Relaxed crystal structures

AgYTe2 (P-421m), relaxed in HSE06:
{"group": "P-42_1m", "cell": {"a": 7.147, "c": 4.674}, "sites": [["Ag", "2a", 0, 0, 0], ["Y", "2c", 0, 0.5, 0.2056], ["Te", "4e", 0.2012, 0.7012, 0.718]]}

AgI (F-43m), relaxed in HSE06:
{"group": "F-43m", "cell": {"a": 6.625}, "sites": [["Ag", "4a", 0, 0, 0], ["I", "4c", 0.25, 0.25, 0.25]]}

Ag3CuI4 (P-43m), relaxed in HSE06:
{"group": "P-43m", "cell": {"a": 6.488}, "sites": [["Cu", "1a", 0, 0, 0], ["Ag", "3c", 0, 0.5, 0.5], ["I", "4e", 0.2365, 0.2365, 0.2365]]}

AgCd2GaTe4 (I-4), relaxed in HSE06:
{"group": "I-4", "cell": {"a": 6.414, "c": 12.862}, "sites": [["Ga", "2a", 0, 0, 0], ["Cd", "2b", 0, 0, 0.5], ["Ag", "2c", 0, 0.5, 0.25], ["Cd", "2d", 0, 0.5, 0.75], ["Te", "8g", 0.233, 0.2383, 0.1212]]}

AgCd2GaTe4 (I-42m), relaxed in HSE06:
{"group": "I-42m", "cell": {"a": 6.475, "c": 12.634}, "sites": [["Ga", "2a", 0, 0, 0], ["Ag", "2b", 0, 0, 0.5], ["Cd", "4d", 0, 0.5, 0.25], ["Te", "8i", 0.2382, 0.2382, 0.1179]]}
